Relaxed structures from a DFT study of these cases:
- Al vacancy in PtAl (P213)
- Pt vacancy in PtAl (P213)
- Al on Pt's site in PtAl (P213)
- Pt on Al's site in PtAl (P213)
- Al on Pt's site paired with interstitial Pt in PtAl (P213)
- interstitial Al in PtAl (P213)

They can include metastable forms and reference structures, such as a clean host or a free molecule. Learned potentials proposed many of the starting structures, and made any amorphous part.

A periodic cell (Al65Pt63), relaxed in r2SCAN:
128
Lattice="9.7591 9.7591 0 9.7591 0 9.7591 9.7591 -9.7591 0" pbc="T T T"
Al 10.474 -9.045 0.714
Pt 5.664 0.759 0.742
Pt 15.372 0.766 0.738
Al 11.497 -6.412 0.766
Pt 5.655 -4.141 0.752
Pt 10.502 -4.096 0.758
Pt 15.398 -4.115 0.756
Al 6.571 -1.693 0.756
Al 11.439 -1.668 0.756
Al 16.313 -1.672 0.758
Pt 10.515 0.756 0.755
Al 6.571 3.211 0.755
Al 11.441 3.188 0.761
Al 16.343 3.184 0.751
Pt 10.498 5.612 0.766
Al 11.482 7.936 0.756
Pt 18.805 -1.562 1.643
Pt 9.119 -6.714 1.669
Pt 13.901 -6.536 1.681
Al 8.093 -4.144 1.675
Al 12.966 -4.09 1.688
Pt 4.146 -1.71 1.684
Pt 8.997 -1.685 1.679
Pt 13.878 -1.675 1.681
Al 3.347 0.766 1.737
Al 8.091 0.757 1.679
Al 12.948 0.761 1.681
Al 17.696 0.757 1.721
Pt 8.998 3.198 1.681
Pt 13.887 3.19 1.677
Al 12.974 5.612 1.677
Al 8.082 5.656 1.684
Pt 21.189 -0.641 3.044
Pt 11.442 -5.618 3.222
Pt 16.324 -5.629 3.197
Al 10.515 -3.189 3.21
Al 15.395 -3.201 3.2
Pt 6.562 -0.762 3.193
Pt 11.441 -0.762 3.197
Pt 16.289 -0.771 3.222
Al 5.669 1.688 3.205
Al 10.521 1.682 3.188
Al 15.372 1.678 3.213
Pt 11.438 4.128 3.189
Pt 16.335 4.107 3.175
Al 15.404 6.544 3.2
Al 10.511 6.583 3.183
Al 20.285 1.738 3.346
Pt 12.983 -8.077 4.141
Al 13.885 -5.634 4.124
Pt 8.075 -3.211 4.113
Pt 12.957 -3.194 4.129
Pt 17.843 -3.169 4.098
Al 8.992 -0.768 4.108
Al 13.86 -0.763 4.134
Al 18.753 -0.738 4.116
Pt 8.085 1.682 4.118
Pt 12.95 1.678 4.127
Pt 17.809 1.685 4.144
Al 8.997 4.135 4.1
Al 13.876 4.116 4.115
Al 18.748 4.119 4.119
Pt 12.936 6.576 4.107
Al 13.879 8.988 4.118
Pt 15.403 -9.002 5.637
Al 16.318 -6.559 5.635
Pt 10.517 -4.121 5.643
Pt 15.397 -4.122 5.637
Pt 20.272 -4.105 5.617
Al 21.195 -1.667 5.615
Pt 10.526 0.739 5.612
Al 11.437 3.214 5.612
Al 16.304 3.2 5.644
Pt 15.392 5.632 5.632
Al 16.316 8.074 5.63
Al 11.445 -1.678 5.656
Al 16.309 -1.684 5.652
Pt 20.278 0.743 5.663
Pt 15.378 0.753 5.653
Al 21.207 3.206 5.668
Pt 18.748 -6.536 6.529
Al 17.834 -4.106 6.548
Pt 9.009 -1.696 6.547
Pt 23.633 -1.684 6.547
Al 12.96 5.645 6.544
Pt 13.889 -6.562 6.564
Al 12.96 -4.124 6.557
Pt 13.859 -1.676 6.589
Pt 18.758 -1.679 6.553
Al 8.088 0.759 6.552
Al 12.943 0.752 6.582
Al 17.826 0.757 6.569
Al 22.73 0.756 6.569
Pt 13.867 3.176 6.575
Pt 18.756 3.193 6.56
Al 17.834 5.63 6.556
Al 10.517 1.722 7.936
Pt 21.204 -5.614 8.049
Pt 16.349 -5.66 8.083
Al 15.413 -3.21 8.074
Al 20.275 -3.189 8.066
Pt 16.313 -0.761 8.079
Pt 21.198 -0.762 8.073
Pt 26.066 -0.75 8.062
Al 15.375 1.676 8.092
Al 20.275 1.68 8.09
Al 25.175 1.685 8.081
Pt 16.308 4.114 8.074
Pt 21.201 4.118 8.084
Al 15.39 6.556 8.074
Al 20.278 6.553 8.086
Pt 11.403 -0.714 8.197
Al 18.7 8.94 8.94
Pt 17.957 -8.115 9.045
Al 18.781 -5.642 8.992
Pt 12.983 -3.23 8.987
Pt 17.84 -3.206 8.998
Pt 22.712 -3.198 8.996
Al 13.876 -0.766 9.021
Al 18.756 -0.763 8.995
Al 23.627 -0.768 8.991
Pt 17.833 1.679 8.996
Pt 22.717 1.681 8.996
Al 13.878 4.12 8.988
Al 18.751 4.109 8.991
Al 23.654 4.1 8.995
Pt 17.823 6.548 9.008
Pt 12.805 1.67 9.117

A periodic cell (Al63Pt65), relaxed in r2SCAN:
128
Lattice="9.7591 9.7591 0 9.7591 0 9.7591 9.7591 -9.7591 0" pbc="T T T"
Pt 10.501 -9.018 0.742
Al 11.414 -6.569 0.74
Al 6.565 3.191 0.748
Pt 10.521 5.634 0.743
Al 11.443 8.068 0.749
Pt 5.642 -4.115 0.759
Pt 10.516 -4.122 0.76
Pt 15.397 -4.139 0.76
Al 6.564 -1.669 0.772
Al 11.448 -1.691 0.775
Al 16.32 -1.696 0.771
Pt 15.395 0.742 0.761
Pt 5.639 0.759 0.756
Pt 10.516 0.755 0.756
Al 11.446 3.207 0.75
Al 16.311 3.199 0.763
Pt 13.853 -6.61 1.541
Pt 8.985 -6.578 1.67
Al 8.081 -4.119 1.68
Pt 4.123 -1.695 1.676
Pt 9 -1.672 1.694
Pt 13.899 -1.706 1.696
Pt 18.77 -1.684 1.686
Al 3.192 0.739 1.654
Al 12.968 0.749 1.686
Al 17.828 0.747 1.683
Al 8.07 0.774 1.688
Pt 9.027 3.184 1.672
Pt 13.882 3.195 1.684
Al 12.96 5.638 1.671
Al 8.098 5.66 1.667
Al 12.981 -4.184 1.772
Pt 16.453 -5.621 3.131
Pt 11.301 -5.667 3.151
Al 15.358 -3.286 3.247
Al 10.508 -3.195 3.192
Pt 16.317 -0.78 3.196
Pt 21.189 -0.775 3.182
Pt 6.546 -0.723 3.205
Pt 11.432 -0.734 3.185
Al 10.51 1.685 3.208
Al 15.399 1.671 3.2
Al 20.259 1.653 3.191
Al 5.577 1.771 3.221
Pt 11.444 4.122 3.195
Pt 16.316 4.124 3.195
Al 10.523 6.55 3.2
Al 15.403 6.567 3.202
Pt 12.91 -8.219 4.093
Pt 13.858 -5.663 4.097
Pt 8.07 -3.188 4.122
Pt 17.845 -3.18 4.127
Pt 12.891 -3.068 4.139
Al 18.758 -0.762 4.125
Al 8.984 -0.745 4.12
Al 13.892 -0.744 4.122
Pt 8.056 1.694 4.14
Pt 12.955 1.683 4.123
Pt 17.826 1.675 4.122
Al 9.018 4.121 4.132
Al 13.879 4.118 4.119
Al 18.726 4.118 4.124
Pt 12.955 6.555 4.125
Al 13.884 8.965 4.119
Pt 15.381 -9 5.638
Al 16.234 -6.513 5.598
Pt 10.52 -4.122 5.622
Pt 20.278 -4.119 5.645
Al 21.199 -1.68 5.641
Pt 10.503 0.76 5.636
Pt 15.405 0.759 5.641
Pt 20.279 0.755 5.638
Al 11.431 3.199 5.639
Al 16.328 3.201 5.643
Al 21.29 3.221 5.576
Pt 15.396 5.635 5.636
Al 16.314 8.083 5.641
Pt 15.462 -4.058 5.702
Al 11.427 -1.663 5.661
Al 16.334 -1.667 5.66
Al 13.007 -4.162 6.475
Pt 18.797 3.204 6.546
Pt 18.74 -6.564 6.557
Al 17.853 -4.1 6.574
Pt 8.995 -1.681 6.563
Pt 13.887 -1.675 6.58
Pt 18.782 -1.668 6.579
Pt 23.641 -1.69 6.572
Al 22.711 0.747 6.565
Al 8.065 0.77 6.561
Al 12.96 0.762 6.551
Al 17.851 0.771 6.563
Pt 13.884 3.194 6.556
Al 12.962 5.642 6.568
Al 17.843 5.64 6.554
Pt 13.899 -6.628 6.692
Pt 16.34 -5.633 8.085
Pt 21.195 -5.638 8.066
Al 15.42 -3.185 8.093
Al 20.291 -3.197 8.091
Pt 21.213 -0.761 8.088
Pt 26.082 -0.766 8.079
Pt 11.445 -0.75 8.076
Pt 16.339 -0.738 8.092
Al 10.508 1.682 8.069
Al 15.401 1.679 8.08
Al 20.294 1.687 8.07
Al 25.18 1.666 8.097
Pt 16.331 4.121 8.07
Pt 21.214 4.139 8.055
Al 15.4 6.553 8.084
Al 20.29 6.559 8.064
Pt 17.836 -8.075 9.01
Al 18.758 -5.635 8.998
Pt 12.956 -3.202 8.98
Pt 17.852 -3.181 9.022
Pt 22.724 -3.214 9.037
Al 13.885 -0.762 8.998
Al 18.768 -0.751 9.009
Al 23.639 -0.777 9.015
Pt 12.942 1.669 8.985
Pt 17.848 1.693 8.999
Pt 22.704 1.672 9.026
Al 13.878 4.123 8.966
Al 18.775 4.119 8.983
Al 23.641 4.131 9.017
Pt 17.839 6.562 8.994
Al 18.755 8.994 8.995

A periodic cell (Al64Pt65), relaxed in r2SCAN:
129
Lattice="9.7591 9.7591 0 9.7591 0 9.7591 9.7591 -9.7591 0" pbc="T T T"
Pt 5.65 0.713 0.592
Pt 10.501 -8.996 0.731
Al 11.446 -6.557 0.746
Pt 15.349 -4.086 0.719
Al 6.565 -1.7 0.732
Al 11.439 -1.665 0.749
Pt 10.517 0.756 0.741
Al 6.541 3.205 0.745
Pt 10.542 5.651 0.735
Pt 5.616 -4.092 0.782
Pt 10.508 -4.101 0.754
Al 16.316 -1.673 0.758
Pt 15.389 0.758 0.762
Al 11.434 3.206 0.758
Al 16.296 3.188 0.797
Al 11.441 8.09 0.751
Al 3.163 0.756 1.607
Pt 9.032 3.16 1.648
Al 8.166 5.736 1.585
Pt 8.97 -6.574 1.654
Pt 13.873 -6.534 1.713
Al 8.07 -4.119 1.681
Al 12.939 -4.099 1.668
Pt 4.131 -1.664 1.677
Pt 8.997 -1.682 1.663
Pt 13.877 -1.665 1.677
Pt 18.776 -1.647 1.67
Al 8.084 0.75 1.661
Al 12.952 0.767 1.671
Al 17.817 0.765 1.663
Pt 13.863 3.203 1.696
Al 12.954 5.658 1.694
Al 5.588 1.24 2.914
Pt 16.555 -5.393 2.955
Pt 11.287 -5.654 3.136
Al 10.49 -3.17 3.186
Al 15.395 -3.183 3.21
Pt 6.615 -0.902 3.216
Pt 16.321 -0.758 3.189
Pt 21.17 -0.779 3.168
Pt 11.419 -0.719 3.171
Al 20.201 1.646 3.172
Al 10.488 1.692 3.203
Al 15.392 1.684 3.196
Pt 11.431 4.132 3.19
Pt 16.314 4.124 3.197
Al 15.378 6.524 3.215
Al 10.516 6.563 3.195
Pt 12.789 -8.215 4.052
Pt 8.098 -3.22 4.136
Pt 12.902 -3.03 4.101
Al 18.753 -0.755 4.115
Al 9.005 -0.744 4.119
Al 13.891 -0.695 4.094
Pt 8.039 1.683 4.096
Pt 12.948 1.696 4.105
Pt 17.814 1.674 4.119
Al 9.006 4.111 4.116
Al 13.873 4.125 4.119
Al 18.714 4.106 4.133
Pt 12.948 6.559 4.122
Al 13.865 8.961 4.149
Al 13.43 -5.352 4.163
Pt 17.862 -3.157 4.161
Pt 15.07 -6.879 4.441
Pt 15.415 -4.151 5.638
Pt 10.525 -4.115 5.62
Pt 20.283 -4.115 5.634
Al 16.308 -1.701 5.629
Al 21.192 -1.68 5.633
Al 11.422 -1.638 5.644
Pt 20.258 0.741 5.647
Pt 10.533 0.775 5.626
Pt 15.406 0.759 5.625
Al 11.495 3.227 5.62
Al 16.315 3.202 5.637
Al 21.151 3.172 5.646
Pt 15.392 5.625 5.647
Al 16.339 8.012 5.675
Pt 15.458 -9.16 5.777
Al 16.597 -6.602 6.081
Pt 13.885 -1.656 6.546
Al 12.967 0.778 6.544
Al 22.731 0.782 6.539
Pt 18.918 -6.539 6.608
Al 17.85 -4.106 6.571
Al 12.945 -4.045 6.588
Pt 9.021 -1.688 6.558
Pt 18.77 -1.672 6.565
Pt 23.623 -1.69 6.58
Al 8.144 0.733 6.565
Al 17.84 0.763 6.553
Pt 13.886 3.216 6.562
Pt 18.749 3.199 6.563
Al 17.848 5.627 6.556
Al 12.957 5.65 6.559
Pt 13.734 -6.49 6.722
Pt 16.34 -0.77 8.04
Al 15.416 1.701 8.016
Pt 21.229 -5.609 8.091
Al 15.392 -3.184 8.065
Al 20.284 -3.187 8.072
Pt 26.101 -0.779 8.1
Pt 11.442 -0.748 8.069
Pt 21.205 -0.743 8.065
Al 10.551 1.677 8.089
Al 20.268 1.688 8.078
Al 25.121 1.675 8.119
Pt 16.321 4.131 8.079
Pt 21.17 4.153 8.1
Al 15.395 6.563 8.076
Al 20.279 6.57 8.069
Pt 16.295 -5.574 8.223
Pt 17.833 -8.058 8.985
Al 18.778 -5.624 9.021
Pt 12.952 -3.169 9.009
Pt 17.848 -3.192 9.003
Pt 22.704 -3.179 8.993
Al 13.866 -0.768 8.96
Al 18.762 -0.751 8.986
Al 23.636 -0.757 9.001
Pt 12.965 1.696 8.977
Pt 17.834 1.687 8.986
Pt 22.689 1.674 9.011
Al 13.882 4.118 9.023
Al 18.753 4.127 8.994
Pt 17.841 6.586 8.968
Al 18.76 9.011 8.991
Al 23.595 4.149 9.069
